Relaxed point defects in Ag2ZnIn2S5 (Cm)

Each is one defect in a periodic cell, named by the atoms that it adds and removes. Nearby atoms may have rearranged, and its site needn't be the most stable one. Unless it was free, the lattice is the bulk crystal's, which may come from another functional.

Na in place of one Zn atom (Ag10In10NaS25Zn4, charge +1), relaxed in r2SCAN:
50
Lattice="1.6132 -7.9686 -5.6218 -10.4861 -1.9921 0.0204 3.2264 3.9843 -11.2435" pbc="T T T"
S -6.072 -3.993 -15.336
Zn 2.235 -1.911 -14.541
S -2.081 -4.019 -14.238
In -4.438 -4.016 -13.468
S 1.815 0.061 -13.35
S 1.785 -3.747 -13.253
In -0.471 -3.904 -12.367
In -0.492 0.027 -12.41
S -4.864 -5.996 -12.047
S -4.823 -2.04 -12.032
Ag 3.19 -3.955 -11.173
Ag -7.266 -2.091 -11.187
S -0.844 2.023 -11.028
S -0.725 -5.955 -10.913
S -0.796 -1.936 -10.855
Ag -3.164 -5.889 -10.194
Ag -3.231 -1.967 -10.088
Ag -3.221 1.95 -10.134
S -7.295 -0.008 -9.887
S -7.631 -7.955 -9.739
S -7.667 -3.983 -9.672
Zn 0.67 -5.986 -8.988
Zn 0.625 -2.053 -8.915
Na 0.765 1.994 -8.904
S -3.69 -7.879 -8.69
S -3.705 -3.972 -8.598
S -3.595 0.013 -8.556
In -6.026 -7.955 -7.854
In -6.058 -3.971 -7.782
In -5.967 -0.001 -7.85
S 0.203 -4.051 -7.749
S 0.237 -0.231 -7.59
In -2.083 -7.968 -6.822
In -2.073 -3.983 -6.75
In -2.005 -0.051 -6.696
S -6.469 -5.993 -6.404
S -6.438 -1.964 -6.393
Ag -8.874 -9.902 -5.587
Ag 1.584 -4.025 -5.58
Ag -8.855 -2.027 -5.483
S -2.351 -5.985 -5.288
S -2.416 -2.033 -5.211
Ag -4.781 -6.055 -4.532
Ag -4.858 -1.998 -4.426
S -9.261 -4.032 -4.082
Zn -0.95 -1.977 -3.327
S -5.324 -4.058 -3.038
In -7.661 -4.02 -2.189
S -1.39 0.019 -2.151
S -8.061 -1.984 -0.831

Na in place of one Zn atom (Ag20In20NaS50Zn9, charge -1), relaxed in r2SCAN:
100
Lattice="-7.2597 1.9921 -11.2231 3.2264 -7.9686 -11.2435 -12.0993 -5.9764 5.6422" pbc="T T T"
S -7.058 -6.003 -18.982
S -3.189 -5.973 -17.621
Ag -5.628 -5.954 -16.871
S -9.601 -7.967 -16.494
Ag -12.015 -7.972 -15.689
Ag -1.527 -5.973 -15.725
S -6.056 -7.919 -15.315
S -6.014 -3.974 -15.315
Zn -8.199 -7.876 -14.517
Zn -8.158 -3.947 -14.537
S -12.589 -9.951 -14.169
S -2.114 -7.955 -14.21
S -12.581 -5.987 -14.169
In -14.964 -9.955 -13.42
In -4.5 -7.979 -13.434
In -4.471 -3.992 -13.418
S -8.722 -9.734 -13.266
S -8.696 -5.892 -13.342
S -8.619 -1.977 -13.327
In -0.465 -7.97 -12.399
In -10.944 -9.904 -12.336
In -10.952 -5.967 -12.335
S -4.8 -9.984 -12.022
S -15.324 -7.97 -11.981
S -4.819 -5.983 -11.982
S -4.791 -2.009 -11.964
Ag -7.243 -9.942 -11.252
Ag -7.265 -5.978 -11.227
Ag -7.23 -2.003 -11.192
S -11.213 -11.951 -10.877
S -0.731 -5.981 -10.895
S -11.267 -7.927 -10.812
S -11.207 -3.98 -10.82
Ag -3.137 -9.932 -10.144
Ag -13.684 -7.994 -10.079
Ag -3.15 -5.963 -10.097
Ag -13.638 -3.976 -10.067
Ag -3.138 -1.991 -10.066
S -7.629 -11.936 -9.707
S -7.635 -7.964 -9.678
S -7.626 -3.996 -9.668
S -7.616 0.015 -9.699
Zn 0.702 -6.033 -8.957
Zn -9.78 -11.948 -8.945
Zn -9.785 -7.965 -8.914
Zn -9.77 -4 -8.884
Zn -9.757 -0.012 -8.915
S -14.194 -9.978 -8.554
S -3.682 -7.968 -8.599
S -14.22 -5.994 -8.6
S -3.705 -3.987 -8.57
In -6.08 -11.957 -7.818
S -10.296 -9.968 -7.751
In -6.06 -7.979 -7.812
In -16.571 -5.992 -7.769
S 0.169 -4.087 -7.759
In -6.083 -3.994 -7.77
S -10.304 -1.989 -7.756
In -6.037 0.011 -7.826
S -10.302 -5.989 -7.728
In -2.063 -7.981 -6.76
In -12.586 -5.962 -6.766
In -12.583 -2.002 -6.775
In -12.551 -9.943 -6.731
In -2.076 -3.997 -6.736
S -6.415 -9.968 -6.367
S -6.389 -6.009 -6.363
S -16.93 -3.984 -6.356
S -6.405 -1.961 -6.39
Ag -8.87 -9.961 -5.632
Ag -8.867 -6.064 -5.622
Ag 1.592 -3.978 -5.647
Ag -8.877 -1.893 -5.645
S -12.905 -3.98 -5.349
S -12.82 -7.966 -5.24
S -2.337 -5.997 -5.249
S -2.396 -2.045 -5.201
Ag -4.759 -5.985 -4.453
Ag -15.268 -3.962 -4.453
Ag -4.824 -1.996 -4.453
S -8.906 -3.972 -4.257
S -9.255 -11.961 -4.091
S -9.277 -8.013 -4.061
Zn -0.906 -1.996 -3.312
Zn -11.422 -8.06 -3.25
Na -11.281 -4.01 -3.231
S -15.765 -5.958 -2.934
S -5.199 -3.997 -2.924
In -7.611 -3.988 -2.264
In -7.713 -7.955 -2.185
S -1.432 0.008 -2.162
S -11.92 -6.23 -1.962
In -14.155 -6.04 -1.069
In -3.611 -3.993 -1.087
S -8.006 -5.951 -0.766
Ag -10.421 -5.982 0.058
S -3.928 -1.979 0.368
S -10.858 -7.989 1.568
S -6.948 -3.941 2.606
Ag -12.117 -5.973 5.604

Na in place of one Zn atom (Ag20In20NaS50Zn9, atomic moments summing to 0.8 μB), relaxed in r2SCAN:
100
Lattice="-7.2597 1.9921 -11.2231 3.2264 -7.9686 -11.2435 -12.0993 -5.9764 5.6422" pbc="T T T"
S -7.053 -5.994 -18.981
S -3.21 -5.968 -17.63
Ag -5.64 -5.972 -16.845
S -9.603 -7.961 -16.5
Ag -12.015 -7.955 -15.698
Ag -1.531 -5.979 -15.745
S -6.067 -7.931 -15.312
S -6.014 -3.99 -15.322
Zn -8.227 -7.871 -14.505
Zn -8.168 -3.939 -14.545
S -12.588 -9.934 -14.177
S -2.117 -7.955 -14.221
S -12.579 -5.974 -14.174
In -14.957 -9.952 -13.422
In -4.488 -7.974 -13.429
In -4.466 -3.994 -13.417
S -8.699 -5.88 -13.34
S -8.614 -1.975 -13.326
S -8.719 -9.722 -13.249
In -0.469 -7.963 -12.405
In -10.958 -9.891 -12.331
In -10.958 -5.954 -12.329
S -4.824 -9.984 -12.029
S -15.346 -7.969 -11.987
S -4.843 -5.985 -11.988
S -4.798 -2.01 -11.97
Ag 3.197 -7.954 -11.271
Ag -7.266 -9.94 -11.206
Ag -7.287 -5.969 -11.211
Ag -7.234 -1.999 -11.174
S -11.217 -11.945 -10.883
S -0.74 -5.98 -10.897
S -11.274 -7.918 -10.807
S -11.217 -3.972 -10.815
Ag -3.147 -9.922 -10.161
Ag -13.698 -8.009 -10.088
Ag -3.161 -5.952 -10.107
Ag -13.66 -3.972 -10.074
Ag -3.134 -1.984 -10.072
S -7.64 -11.94 -9.706
S -7.634 -7.949 -9.678
S -7.631 -3.987 -9.67
S -7.625 0.024 -9.71
Zn 0.694 -6.025 -8.964
Zn -9.8 -11.935 -8.947
Zn -9.791 -7.945 -8.916
Zn -9.776 -3.987 -8.884
Zn -9.769 -0.003 -8.919
S -14.197 -9.988 -8.564
S -3.682 -7.959 -8.608
S -14.223 -5.997 -8.61
S -3.703 -3.978 -8.577
In -6.079 -11.95 -7.815
In -6.05 -7.975 -7.812
In -16.571 -5.991 -7.766
S 0.177 -4.078 -7.76
In -6.072 -3.987 -7.778
In -6.04 0.022 -7.836
S -10.291 -9.95 -7.749
S -10.294 -5.974 -7.717
S -10.294 -1.978 -7.743
In -2.063 -7.972 -6.765
In -12.593 -5.961 -6.776
In -12.588 -1.994 -6.781
In -12.554 -9.947 -6.739
In -2.077 -3.992 -6.742
S -6.428 -9.959 -6.371
S -6.403 -6 -6.373
S -16.941 -3.98 -6.362
S -6.428 -1.956 -6.404
Ag -8.877 -9.944 -5.61
Ag -8.876 -6.075 -5.587
Ag 1.575 -3.987 -5.626
Ag -8.889 -1.888 -5.607
S -12.91 -3.975 -5.359
S -12.823 -7.963 -5.253
S -2.341 -5.987 -5.254
S -2.408 -2.038 -5.21
Ag -4.768 -5.976 -4.47
Ag -15.272 -3.945 -4.457
Ag -4.841 -1.998 -4.468
S -8.878 -3.976 -4.264
S -9.254 -11.943 -4.1
S -9.278 -7.997 -4.058
Zn -11.443 -8.051 -3.259
Zn -0.929 -1.991 -3.321
Na -11.28 -4.001 -3.236
S -15.77 -5.952 -2.944
S -5.187 -3.996 -2.927
In -7.694 -7.96 -2.177
In -7.581 -3.987 -2.242
S -1.432 0.014 -2.165
S -11.921 -6.223 -1.967
In -14.164 -6.032 -1.08
In -3.601 -3.986 -1.081
S -8.038 -5.952 -0.775
Ag -10.455 -5.993 0.09
S -3.936 -1.968 0.365
S -10.869 -8.001 1.567
S -6.95 -3.933 2.601
